Relaxed structures from a DFT study of the reaction N-H* + WF6 → N-WF5* + HF (first ligand exchange) on AlN(10-10), with one NH2 on each top Al and one H on each top N

They can include metastable forms and reference structures, such as a clean host or a free molecule. Learned potentials proposed many of the starting structures, and made any amorphous part.

A slab (Al48F6H36N60W), relaxed in r2SCAN+rVV10 with the first 72 atoms held:
151
Lattice="10.556 0 0 -4.6852 8.7729 0 0 0 30" pbc="T T F"
H 1.182 0.505 6
H 3.919 1.971 6
H 6.657 3.428 6
H -1.161 4.895 6
H 1.577 6.352 6
H 4.315 7.818 6
H 2.739 0.37 6.476
H 5.476 1.83 6.475
H 8.215 3.294 6.476
H 0.396 4.754 6.475
H 3.135 6.218 6.476
H 5.872 7.679 6.476
N 1.778 0.233 6.77
N 4.515 1.695 6.77
N 7.253 3.156 6.771
N -0.566 4.62 6.77
N 2.173 6.081 6.771
N 4.91 7.544 6.77
H 8.093 1.277 7.665
H 0.274 2.738 7.665
H 3.012 4.201 7.665
H 5.75 5.662 7.665
H -2.068 7.125 7.665
H 0.67 8.586 7.665
Al 1.391 0.721 8.49
Al 4.128 2.183 8.49
Al 6.866 3.645 8.49
Al -0.952 5.107 8.49
Al 1.786 6.569 8.49
Al 4.524 8.031 8.49
N 8.298 0.921 8.607
N 0.48 2.384 8.607
N 3.218 3.846 8.607
N 5.956 5.308 8.607
N -1.863 6.77 8.607
N 0.875 8.232 8.607
N 3.023 0.95 9.423
N 5.761 2.412 9.423
N -2.057 3.875 9.423
N 0.681 5.337 9.423
N 3.418 6.799 9.423
N -4.4 8.261 9.423
Al 6.633 0.752 9.457
Al 9.371 2.214 9.457
Al 1.553 3.676 9.457
Al 4.29 5.138 9.457
Al 7.028 6.6 9.457
Al -0.79 8.062 9.457
Al 0.003 0.001 11.213
N 6.924 0.212 11.232
Al 2.741 1.463 11.213
N -0.894 1.674 11.232
Al 5.479 2.925 11.213
N 1.843 3.136 11.232
Al -2.339 4.387 11.213
N 4.581 4.598 11.232
Al 0.398 5.849 11.213
N -3.237 6.06 11.232
Al 3.136 7.311 11.213
N -0.499 7.522 11.232
Al 5.278 0.001 12.131
N 1.648 0.213 12.116
Al 8.016 1.463 12.131
N 4.386 1.676 12.116
Al 0.198 2.925 12.131
N 7.124 3.138 12.116
Al 2.936 4.387 12.131
N -0.694 4.6 12.116
Al 5.673 5.849 12.131
N 2.043 6.062 12.116
Al -2.145 7.311 12.131
N 4.781 7.524 12.116
Al 1.372 0.731 13.907
N 8.292 0.945 13.927
Al 4.107 2.193 13.904
N 0.475 2.403 13.919
Al 6.847 3.655 13.904
N 3.211 3.867 13.918
Al -0.974 5.12 13.902
N 5.952 5.33 13.914
Al 1.767 6.58 13.907
N -1.867 6.795 13.922
Al 4.505 8.046 13.905
N 0.871 8.253 13.925
Al 6.646 0.723 14.828
N 3.018 0.939 14.804
Al -1.166 2.194 14.821
N 5.758 2.397 14.797
Al 1.564 3.657 14.82
N -2.061 3.865 14.801
Al 4.303 5.124 14.813
N 0.668 5.33 14.794
Al 7.039 6.582 14.817
N 3.415 6.804 14.801
Al -0.772 8.04 14.834
N -4.409 8.261 14.814
Al -0.006 0.018 16.595
N 6.924 0.211 16.646
Al 2.733 1.485 16.576
N 9.66 1.674 16.628
Al 5.457 2.952 16.561
N 1.835 3.121 16.604
Al -2.35 4.424 16.571
N 4.58 4.596 16.587
Al 0.388 5.869 16.577
N 7.31 6.065 16.596
Al 3.132 7.322 16.591
N -0.491 7.532 16.634
N 1.665 0.2 17.429
N 4.396 1.666 17.42
N 7.124 3.135 17.41
N -0.685 4.581 17.418
N 2.064 6.023 17.351
N 4.804 7.503 17.44
Al 8.002 1.486 17.484
Al 0.21 2.925 17.548
Al 2.944 4.364 17.52
Al 5.683 5.808 17.536
Al -2.14 7.271 17.55
Al 0.594 8.761 17.583
H 4.21 2.094 18.341
H 6.928 3.557 18.334
H -0.86 4.989 18.35
H 1.902 6.249 18.341
H 1.54 0.429 18.415
H 4.582 7.684 18.422
N 3.199 3.797 19.238
N 5.902 5.162 19.224
N -2.045 6.731 19.252
N 8.266 1.267 19.377
N 0.229 2.553 19.353
N 0.707 8.578 19.429
H 5.201 4.49 19.524
H 9.181 1.745 19.593
H 2.445 3.213 19.58
H -2.612 5.98 19.616
H 8.277 0.305 19.729
F 2.918 7.356 19.652
H 0.772 1.841 19.825
F 0.889 6.042 19.776
H 4.843 0.547 19.861
H 7.547 1.716 19.941
H 3.289 4.522 19.946
H 0.265 3.373 19.954
H 6.061 5.78 20.01
H -1.378 7.006 19.953
W 1.371 7.54 20.949
F 2.77 8.589 21.67
F 2.368 6.156 21.757
F -0.071 6.709 21.81
F 5.182 0.156 21.882

A slab (Al48F6H36N60W), relaxed in r2SCAN+rVV10 with the first 72 atoms held:
151
Lattice="10.556 0 0 -4.6852 8.7729 0 0 0 30" pbc="T T F"
H 1.182 0.505 6
H 3.919 1.971 6
H 6.657 3.428 6
H -1.161 4.895 6
H 1.577 6.352 6
H 4.315 7.818 6
H 2.739 0.37 6.476
H 5.476 1.83 6.475
H 8.215 3.294 6.476
H 0.396 4.754 6.475
H 3.135 6.218 6.476
H 5.872 7.679 6.476
N 1.778 0.233 6.77
N 4.515 1.695 6.77
N 7.253 3.156 6.771
N -0.566 4.62 6.77
N 2.173 6.081 6.771
N 4.91 7.544 6.77
H 8.093 1.277 7.665
H 0.274 2.738 7.665
H 3.012 4.201 7.665
H 5.75 5.662 7.665
H -2.068 7.125 7.665
H 0.67 8.586 7.665
Al 1.391 0.721 8.49
Al 4.128 2.183 8.49
Al 6.866 3.645 8.49
Al -0.952 5.107 8.49
Al 1.786 6.569 8.49
Al 4.524 8.031 8.49
N 8.298 0.921 8.607
N 0.48 2.384 8.607
N 3.218 3.846 8.607
N 5.956 5.308 8.607
N -1.863 6.77 8.607
N 0.875 8.232 8.607
N 3.023 0.95 9.423
N 5.761 2.412 9.423
N -2.057 3.875 9.423
N 0.681 5.337 9.423
N 3.418 6.799 9.423
N -4.4 8.261 9.423
Al 6.633 0.752 9.457
Al 9.371 2.214 9.457
Al 1.553 3.676 9.457
Al 4.29 5.138 9.457
Al 7.028 6.6 9.457
Al -0.79 8.062 9.457
Al 0.003 0.001 11.213
N 6.924 0.212 11.232
Al 2.741 1.463 11.213
N -0.894 1.674 11.232
Al 5.479 2.925 11.213
N 1.843 3.136 11.232
Al -2.339 4.387 11.213
N 4.581 4.598 11.232
Al 0.398 5.849 11.213
N -3.237 6.06 11.232
Al 3.136 7.311 11.213
N -0.499 7.522 11.232
Al 5.278 0.001 12.131
N 1.648 0.213 12.116
Al 8.016 1.463 12.131
N 4.386 1.676 12.116
Al 0.198 2.925 12.131
N 7.124 3.138 12.116
Al 2.936 4.387 12.131
N -0.694 4.6 12.116
Al 5.673 5.849 12.131
N 2.043 6.062 12.116
Al -2.145 7.311 12.131
N 4.781 7.524 12.116
Al 1.371 0.731 13.905
N 8.292 0.944 13.926
Al 4.108 2.191 13.906
N 0.476 2.404 13.916
Al 6.845 3.656 13.905
N 3.215 3.867 13.916
Al -0.976 5.121 13.903
N 5.953 5.331 13.916
Al 1.766 6.58 13.907
N -1.865 6.796 13.923
Al 4.503 8.044 13.906
N 0.873 8.253 13.926
Al 6.648 0.723 14.831
N 3.016 0.935 14.803
Al -1.167 2.196 14.816
N 5.759 2.397 14.8
Al 1.566 3.659 14.812
N -2.064 3.867 14.805
Al 4.304 5.123 14.816
N 0.667 5.33 14.796
Al -3.514 6.584 14.819
N 3.412 6.801 14.804
Al -0.769 8.038 14.836
N -4.41 8.26 14.811
Al 10.542 0.022 16.588
N 6.931 0.212 16.648
Al 2.729 1.484 16.573
N -0.893 1.685 16.618
Al 5.458 2.946 16.568
N 1.842 3.129 16.588
Al -2.358 4.425 16.576
N 4.591 4.598 16.591
Al 0.392 5.868 16.578
N -3.233 6.075 16.6
Al 3.124 7.316 16.595
N -0.48 7.529 16.639
N 1.65 0.202 17.433
N 4.393 1.657 17.413
N 7.125 3.13 17.426
N -0.696 4.588 17.424
N 2.062 6.009 17.369
N 4.795 7.504 17.428
Al 8.016 1.484 17.491
Al 0.225 2.936 17.527
Al 2.959 4.352 17.528
Al 5.691 5.82 17.534
Al -2.128 7.293 17.558
Al 0.604 8.768 17.591
H 4.138 2.06 18.331
H 6.877 3.527 18.348
H 1.508 0.48 18.406
H -0.863 4.932 18.376
H 1.907 6.244 18.358
H 4.595 7.688 18.413
N 3.299 3.749 19.212
N 6.031 5.286 19.239
N 0.367 2.539 19.318
N -1.905 6.842 19.29
N 8.404 1.244 19.362
N 0.81 8.633 19.436
H 9.382 1.598 19.542
H 4.229 3.937 19.572
H 6.957 5.537 19.579
H 8.326 0.276 19.694
H 1.259 2.194 19.657
H -0.993 6.675 19.693
F 2.973 7.364 19.661
F 0.915 6.084 19.816
H 4.891 0.565 19.861
H 0.153 3.313 19.944
H 7.782 1.755 19.986
H 2.656 3.999 19.955
H 5.373 5.471 19.987
H -2.49 7.196 20.034
W 1.453 7.618 20.97
F 2.89 8.633 21.665
F 2.409 6.217 21.789
F -0.016 6.841 21.834
F 5.315 0.267 21.896

A slab (Al48F6H36N60W), relaxed in r2SCAN+rVV10 with the first 72 atoms held:
151
Lattice="10.556 0 0 -4.6852 8.7729 0 0 0 30" pbc="T T F"
H 1.182 0.505 6
H 3.92 1.971 6
H 6.657 3.428 6
H -1.161 4.895 6
H 1.577 6.352 6
H 4.315 7.818 6
H 2.739 0.37 6.476
H 5.476 1.83 6.475
H 8.215 3.294 6.476
H 0.396 4.754 6.476
H 3.135 6.218 6.476
H 5.872 7.679 6.476
N 1.778 0.233 6.77
N 4.515 1.695 6.77
N 7.253 3.156 6.77
N -0.566 4.62 6.77
N 2.173 6.081 6.771
N 4.91 7.544 6.77
H 8.093 1.277 7.665
H 0.274 2.738 7.665
H 3.012 4.201 7.665
H 5.75 5.662 7.665
H -2.068 7.125 7.665
H 0.67 8.586 7.665
Al 1.391 0.721 8.49
Al 4.128 2.183 8.49
Al 6.866 3.645 8.49
Al -0.952 5.107 8.49
Al 1.786 6.569 8.49
Al 4.524 8.031 8.49
N 8.298 0.921 8.608
N 0.48 2.384 8.607
N 3.218 3.846 8.607
N 5.956 5.308 8.607
N -1.863 6.77 8.607
N 0.875 8.232 8.607
N 3.023 0.95 9.423
N 5.761 2.412 9.423
N -2.057 3.875 9.423
N 0.681 5.337 9.423
N 3.418 6.799 9.423
N -4.4 8.261 9.423
Al 6.633 0.752 9.457
Al 9.371 2.214 9.457
Al 1.553 3.676 9.457
Al 4.29 5.138 9.457
Al 7.028 6.6 9.457
Al -0.79 8.062 9.457
Al 0.003 0.001 11.213
N 6.924 0.212 11.232
Al 2.741 1.463 11.213
N -0.894 1.674 11.232
Al 5.479 2.925 11.213
N 1.844 3.136 11.232
Al -2.339 4.387 11.213
N 4.581 4.598 11.232
Al 0.398 5.849 11.213
N -3.237 6.06 11.232
Al 3.136 7.311 11.213
N -0.499 7.522 11.232
Al 5.278 0.001 12.131
N 1.648 0.214 12.116
Al 8.016 1.463 12.131
N 4.386 1.676 12.116
Al 0.198 2.925 12.131
N 7.124 3.138 12.116
Al 2.936 4.387 12.131
N -0.694 4.6 12.116
Al 5.673 5.849 12.131
N 2.043 6.062 12.116
Al -2.145 7.311 12.131
N 4.781 7.524 12.116
Al 1.368 0.734 13.902
N 8.296 0.944 13.918
Al 4.107 2.193 13.907
N 0.479 2.409 13.923
Al 6.844 3.659 13.902
N 3.216 3.866 13.926
Al -0.972 5.116 13.906
N 5.947 5.331 13.923
Al 1.766 6.579 13.903
N -1.866 6.79 13.918
Al 4.503 8.042 13.907
N 0.871 8.255 13.918
Al 6.649 0.734 14.817
N 3.011 0.942 14.803
Al -1.17 2.197 14.82
N 5.755 2.411 14.805
Al 1.573 3.653 14.83
N 8.486 3.868 14.799
Al 4.306 5.113 14.834
N 0.679 5.325 14.801
Al -3.514 6.583 14.818
N 3.412 6.785 14.802
Al -0.776 8.041 14.818
N -4.405 8.258 14.802
Al -0.011 0.036 16.576
N 6.931 0.214 16.6
Al 2.726 1.468 16.582
N -0.884 1.689 16.606
Al 5.468 2.945 16.583
N 1.861 3.132 16.635
Al -2.358 4.414 16.574
N 4.582 4.601 16.648
Al 0.382 5.867 16.573
N 7.311 6.066 16.603
Al 3.117 7.331 16.572
N -0.496 7.524 16.603
N 1.655 0.182 17.441
N 4.397 1.644 17.388
N 7.131 3.122 17.429
N -0.695 4.583 17.398
N 2.053 6.031 17.435
N 4.777 7.531 17.404
Al 8.038 1.44 17.539
Al 5.681 5.879 17.539
Al -2.123 7.273 17.547
Al 0.615 8.75 17.524
Al 0.203 2.933 17.551
Al 2.944 4.36 17.563
H -0.914 4.99 18.324
H 4.552 7.901 18.341
H 1.498 0.478 18.407
H 4.264 1.902 18.365
H 6.977 3.378 18.406
H 1.806 6.427 18.355
N -1.75 6.677 19.218
N 0.973 8.23 19.235
N 8.392 0.938 19.256
N 0.439 2.616 19.309
N 5.757 5.681 19.347
N 3.244 4.226 19.476
H 9.302 1.266 19.578
H 4.023 4.922 19.556
H 1.919 8.373 19.57
H -0.894 6.939 19.687
H 1.247 2.218 19.758
F 5.284 2.845 19.867
H 2.421 4.663 19.889
H 6.229 4.966 19.88
H -2.47 6.502 19.902
H 5.707 6.508 19.929
H 7.732 1.136 19.997
F 3.181 1.611 19.959
H -0.087 3.11 20.016
H 0.349 8.456 19.999
W 3.886 2.905 21.164
F 2.161 3.466 21.63
F 4.287 4.606 21.793
F 5.419 2.547 22.167
F 3.333 1.559 22.324

A slab (Al48F5H35N60W), relaxed in r2SCAN+rVV10 with the first 72 atoms held:
149
Lattice="10.556 0 0 -4.6852 8.7729 0 0 0 30" pbc="T T F"
H 1.182 0.505 6
H 3.919 1.971 6
H 6.657 3.428 6
H -1.161 4.895 6
H 1.577 6.352 6
H 4.315 7.818 6
H 2.739 0.37 6.476
H 5.476 1.83 6.475
H 8.215 3.294 6.476
H 0.396 4.754 6.476
H 3.135 6.218 6.476
H 5.872 7.679 6.476
N 1.778 0.233 6.77
N 4.515 1.695 6.77
N 7.253 3.156 6.771
N -0.566 4.62 6.77
N 2.173 6.081 6.771
N 4.91 7.544 6.77
H 8.093 1.277 7.665
H 0.274 2.738 7.665
H 3.012 4.201 7.665
H 5.75 5.662 7.665
H -2.068 7.125 7.665
H 0.67 8.586 7.665
Al 1.391 0.721 8.49
Al 4.128 2.183 8.49
Al 6.866 3.645 8.49
Al -0.952 5.107 8.49
Al 1.786 6.569 8.49
Al 4.524 8.031 8.49
N 8.298 0.921 8.607
N 0.48 2.384 8.607
N 3.218 3.846 8.607
N 5.956 5.308 8.607
N -1.863 6.77 8.607
N 0.875 8.232 8.607
N 3.023 0.95 9.423
N 5.761 2.412 9.423
N -2.057 3.875 9.423
N 0.681 5.337 9.423
N 3.418 6.799 9.423
N -4.4 8.261 9.423
Al 6.633 0.752 9.457
Al 9.371 2.214 9.457
Al 1.553 3.676 9.457
Al 4.29 5.138 9.457
Al 7.028 6.6 9.457
Al -0.79 8.062 9.457
Al 0.003 0.001 11.213
N 6.924 0.212 11.232
Al 2.741 1.463 11.213
N -0.894 1.674 11.232
Al 5.479 2.925 11.213
N 1.843 3.136 11.232
Al -2.339 4.387 11.213
N 4.581 4.598 11.232
Al 0.398 5.849 11.213
N -3.237 6.06 11.232
Al 3.136 7.311 11.213
N -0.499 7.522 11.232
Al 5.278 0.001 12.131
N 1.648 0.213 12.116
Al 8.016 1.463 12.131
N 4.386 1.676 12.116
Al 0.198 2.925 12.131
N 7.124 3.138 12.116
Al 2.936 4.387 12.131
N -0.694 4.6 12.116
Al 5.673 5.849 12.131
N 2.043 6.062 12.116
Al -2.145 7.311 12.131
N 4.781 7.524 12.116
Al 1.371 0.732 13.908
N 8.296 0.945 13.922
Al 4.107 2.194 13.905
N 0.476 2.404 13.921
Al 6.847 3.656 13.906
N 3.211 3.867 13.918
Al -0.972 5.119 13.904
N 5.951 5.33 13.916
Al 1.766 6.579 13.907
N -1.869 6.793 13.918
Al 4.504 8.044 13.906
N 0.871 8.253 13.92
Al 6.648 0.727 14.816
N 3.017 0.943 14.807
Al -1.165 2.193 14.822
N 5.756 2.4 14.801
Al 1.566 3.655 14.825
N -2.061 3.864 14.803
Al 4.303 5.12 14.816
N 0.672 5.329 14.799
Al 7.04 6.581 14.818
N 3.414 6.799 14.804
Al -0.776 8.041 14.822
N -4.41 8.259 14.817
Al -0.008 0.017 16.598
N 6.932 0.214 16.619
Al 2.736 1.486 16.584
N 9.661 1.674 16.629
Al 5.456 2.948 16.572
N 1.838 3.125 16.613
Al -2.348 4.421 16.575
N 4.578 4.594 16.593
Al 0.385 5.871 16.579
N 7.313 6.063 16.597
Al 3.13 7.323 16.588
N -0.5 7.528 16.61
N 1.664 0.199 17.43
N 4.402 1.654 17.432
N 7.128 3.13 17.417
N -0.685 4.584 17.423
N 2.061 6.03 17.386
N 4.799 7.499 17.444
Al 8.001 1.479 17.48
Al 2.947 4.36 17.54
Al 5.686 5.805 17.537
Al -2.136 7.273 17.543
Al 0.596 8.754 17.544
Al 0.208 2.926 17.555
H 6.938 3.55 18.343
H 1.544 0.434 18.416
H 4.233 2.039 18.374
H -0.866 4.996 18.353
H 1.884 6.284 18.361
H 4.589 7.666 18.432
N 5.925 5.166 19.225
N -1.983 6.73 19.241
N 3.219 3.796 19.251
N 0.876 8.297 19.287
N 8.258 1.227 19.374
N 0.212 2.552 19.358
H 5.233 4.487 19.529
H 9.145 1.753 19.6
H 2.483 3.2 19.611
H -2.575 6.022 19.648
H 8.35 0.26 19.702
H 0.746 1.831 19.827
H 7.507 1.597 19.954
H 0.279 3.375 19.953
H 3.324 4.515 19.962
H 6.066 5.793 20.007
H -1.414 7.147 19.962
F 3.212 7.27 19.962
F 0.949 5.755 20.093
W 1.41 7.494 20.769
F 6.774 0.242 21.639
F -0.172 7.558 21.744
F 2.272 6.422 22.132

A slab (Al48F5H35N60W), relaxed in r2SCAN+rVV10 with the first 72 atoms held:
149
Lattice="10.556 0 0 -4.6852 8.7729 0 0 0 30" pbc="T T F"
H 1.182 0.505 6
H 3.919 1.971 6
H 6.657 3.428 6
H -1.161 4.895 6
H 1.577 6.352 6
H 4.315 7.818 6
H 2.739 0.37 6.476
H 5.476 1.83 6.475
H 8.215 3.294 6.476
H 0.396 4.754 6.476
H 3.135 6.218 6.476
H 5.872 7.679 6.476
N 1.778 0.233 6.77
N 4.515 1.695 6.77
N 7.253 3.156 6.771
N -0.566 4.62 6.77
N 2.173 6.081 6.771
N 4.91 7.544 6.77
H 8.093 1.277 7.665
H 0.274 2.738 7.665
H 3.012 4.201 7.665
H 5.75 5.662 7.665
H -2.068 7.125 7.665
H 0.67 8.586 7.665
Al 1.391 0.721 8.49
Al 4.128 2.183 8.49
Al 6.866 3.645 8.49
Al -0.952 5.107 8.49
Al 1.786 6.569 8.49
Al 4.524 8.031 8.49
N 8.298 0.921 8.607
N 0.48 2.384 8.607
N 3.218 3.846 8.607
N 5.956 5.308 8.607
N -1.863 6.77 8.607
N 0.875 8.232 8.607
N 3.023 0.95 9.423
N 5.761 2.412 9.423
N -2.057 3.875 9.423
N 0.681 5.337 9.423
N 3.418 6.799 9.423
N -4.4 8.261 9.423
Al 6.633 0.752 9.457
Al 9.371 2.214 9.457
Al 1.553 3.676 9.457
Al 4.29 5.138 9.457
Al 7.028 6.6 9.457
Al -0.79 8.062 9.457
Al 0.003 0.001 11.213
N 6.924 0.212 11.232
Al 2.741 1.463 11.213
N -0.894 1.674 11.232
Al 5.479 2.925 11.213
N 1.843 3.136 11.232
Al -2.339 4.387 11.213
N 4.581 4.598 11.232
Al 0.398 5.849 11.213
N -3.237 6.06 11.232
Al 3.136 7.311 11.213
N -0.499 7.522 11.232
Al 5.278 0.001 12.131
N 1.648 0.213 12.116
Al 8.016 1.463 12.131
N 4.386 1.676 12.116
Al 0.198 2.925 12.131
N 7.124 3.138 12.116
Al 2.936 4.387 12.131
N -0.694 4.6 12.116
Al 5.673 5.849 12.131
N 2.043 6.062 12.116
Al -2.145 7.311 12.131
N 4.781 7.524 12.116
Al 1.371 0.732 13.908
N 8.295 0.945 13.922
Al 4.107 2.192 13.907
N 0.476 2.404 13.918
Al 6.845 3.656 13.906
N 3.215 3.867 13.916
Al -0.974 5.12 13.904
N 5.952 5.331 13.917
Al 1.766 6.579 13.906
N -1.867 6.795 13.92
Al 4.503 8.043 13.907
N 0.872 8.254 13.922
Al 6.649 0.728 14.82
N 3.016 0.94 14.808
Al -1.165 2.195 14.818
N 5.756 2.4 14.803
Al 1.569 3.657 14.817
N -2.064 3.866 14.805
Al 4.305 5.118 14.819
N 0.671 5.329 14.798
Al -3.515 6.583 14.818
N 3.412 6.796 14.805
Al -0.772 8.041 14.828
N -4.411 8.259 14.814
Al 10.54 0.021 16.592
N 6.937 0.217 16.623
Al 2.735 1.486 16.586
N -0.891 1.684 16.622
Al 5.457 2.941 16.578
N 1.845 3.132 16.598
Al -2.354 4.422 16.576
N 4.588 4.595 16.597
Al 0.389 5.868 16.577
N -3.235 6.071 16.599
Al 3.121 7.319 16.589
N -0.489 7.526 16.619
N 1.649 0.203 17.434
N 4.403 1.642 17.433
N 7.128 3.128 17.427
N -0.693 4.59 17.423
N 2.059 6.016 17.393
N 4.789 7.501 17.432
Al 8.015 1.478 17.486
Al 0.223 2.938 17.537
Al 2.96 4.351 17.545
Al 5.692 5.818 17.535
Al -2.13 7.292 17.543
Al 0.609 8.754 17.564
H 1.528 0.465 18.413
H 4.162 2.025 18.365
H 6.884 3.512 18.354
H -0.884 4.957 18.366
H 1.887 6.275 18.368
H 4.597 7.671 18.422
N 3.314 3.754 19.221
N 6.042 5.299 19.241
N 0.307 2.582 19.339
N -1.849 6.811 19.264
N 0.986 8.304 19.298
N 8.376 1.233 19.364
H 9.31 1.699 19.556
H 4.237 3.946 19.592
H 6.982 5.457 19.588
H 8.431 0.262 19.685
H 1.112 2.112 19.737
H -0.932 6.982 19.655
H 0.195 3.411 19.919
H 7.682 1.642 19.989
H 2.657 3.941 19.968
H 5.397 5.514 19.992
H -2.505 7.038 20
F 3.339 7.286 19.99
F 1.046 5.784 20.123
W 1.544 7.53 20.791
F 6.918 0.284 21.637
F -0.028 7.615 21.775
F 2.372 6.444 22.159

A slab (Al48F5H35N60W), relaxed in r2SCAN+rVV10 with the first 72 atoms held:
149
Lattice="10.556 0 0 -4.6852 8.7729 0 0 0 30" pbc="T T F"
H 1.182 0.505 6
H 3.92 1.971 6
H 6.657 3.428 6
H -1.161 4.895 6
H 1.577 6.352 6
H 4.315 7.818 6
H 2.739 0.37 6.476
H 5.476 1.83 6.475
H 8.215 3.294 6.476
H 0.396 4.754 6.476
H 3.135 6.218 6.476
H 5.872 7.679 6.476
N 1.778 0.233 6.77
N 4.515 1.695 6.77
N 7.253 3.156 6.77
N -0.566 4.62 6.77
N 2.173 6.081 6.771
N 4.91 7.544 6.77
H 8.093 1.277 7.665
H 0.274 2.738 7.665
H 3.012 4.201 7.665
H 5.75 5.662 7.665
H -2.068 7.125 7.665
H 0.67 8.586 7.665
Al 1.391 0.721 8.49
Al 4.128 2.183 8.49
Al 6.866 3.645 8.49
Al -0.952 5.107 8.49
Al 1.786 6.569 8.49
Al 4.524 8.031 8.49
N 8.298 0.921 8.608
N 0.48 2.384 8.607
N 3.218 3.846 8.607
N 5.956 5.308 8.607
N -1.863 6.77 8.607
N 0.875 8.232 8.607
N 3.023 0.95 9.423
N 5.761 2.412 9.423
N -2.057 3.875 9.423
N 0.681 5.337 9.423
N 3.418 6.799 9.423
N -4.4 8.261 9.423
Al 6.633 0.752 9.457
Al 9.371 2.214 9.457
Al 1.553 3.676 9.457
Al 4.29 5.138 9.457
Al 7.028 6.6 9.457
Al -0.79 8.062 9.457
Al 0.003 0.001 11.213
N 6.924 0.212 11.232
Al 2.741 1.463 11.213
N -0.894 1.674 11.232
Al 5.479 2.925 11.213
N 1.844 3.136 11.232
Al -2.339 4.387 11.213
N 4.581 4.598 11.232
Al 0.398 5.849 11.213
N -3.237 6.06 11.232
Al 3.136 7.311 11.213
N -0.499 7.522 11.232
Al 5.278 0.001 12.131
N 1.648 0.214 12.116
Al 8.016 1.463 12.131
N 4.386 1.676 12.116
Al 0.198 2.925 12.131
N 7.124 3.138 12.116
Al 2.936 4.387 12.131
N -0.694 4.6 12.116
Al 5.673 5.849 12.131
N 2.043 6.062 12.116
Al -2.145 7.311 12.131
N 4.781 7.524 12.116
Al 1.369 0.733 13.904
N 8.294 0.945 13.917
Al 4.108 2.193 13.906
N 0.476 2.408 13.92
Al 6.846 3.657 13.907
N 3.215 3.867 13.922
Al -0.971 5.118 13.908
N 5.953 5.331 13.923
Al 1.765 6.578 13.907
N -1.866 6.791 13.918
Al 4.502 8.042 13.906
N 0.872 8.253 13.917
Al 6.648 0.732 14.82
N 3.014 0.943 14.798
Al -1.172 2.197 14.818
N 5.754 2.409 14.805
Al 1.57 3.654 14.828
N -2.068 3.873 14.814
Al 4.306 5.114 14.821
N 0.673 5.326 14.808
Al -3.508 6.582 14.819
N 3.413 6.786 14.803
Al -0.774 8.043 14.818
N -4.407 8.252 14.805
Al -0.011 0.035 16.576
N 6.931 0.209 16.597
Al 2.731 1.481 16.577
N -0.893 1.684 16.6
Al 5.464 2.932 16.589
N 1.854 3.139 16.62
Al 8.198 4.408 16.592
N 4.595 4.603 16.623
Al 0.393 5.872 16.586
N -3.233 6.07 16.623
Al 3.114 7.327 16.578
N -0.498 7.519 16.599
N 1.65 0.204 17.423
N 4.402 1.63 17.393
N 7.131 3.114 17.432
N -0.694 4.589 17.433
N 2.061 6.028 17.434
N 4.785 7.514 17.428
Al 8.035 1.432 17.535
Al 0.212 2.905 17.543
Al 5.672 5.864 17.486
Al -2.12 7.325 17.538
Al 0.618 8.737 17.546
Al 2.951 4.367 17.563
H 1.458 0.574 18.366
H 4.23 1.89 18.368
H 6.941 3.286 18.422
H -0.812 4.85 18.413
H 1.82 6.413 18.364
H 4.542 7.896 18.355
N 8.38 0.915 19.243
N 0.974 8.136 19.219
N 0.495 2.426 19.264
N 3.328 3.909 19.297
N -2.037 6.972 19.341
N 6.03 5.621 19.365
H 9.32 1.06 19.593
H 6.96 6.093 19.558
H 1.895 8.336 19.592
H 1.403 2.622 19.662
H 6.092 4.649 19.686
H -1.242 6.488 19.742
H -2.14 7.803 19.919
H 7.736 1.136 19.993
H -0.173 2.634 19.995
F 5.684 2.902 19.99
H 5.333 6.024 19.99
H 0.313 8.312 19.965
F 3.403 1.39 20.128
W 3.888 3.14 20.792
F 4.568 4.674 21.633
F 2.315 3.217 21.773
F 4.725 2.069 22.167
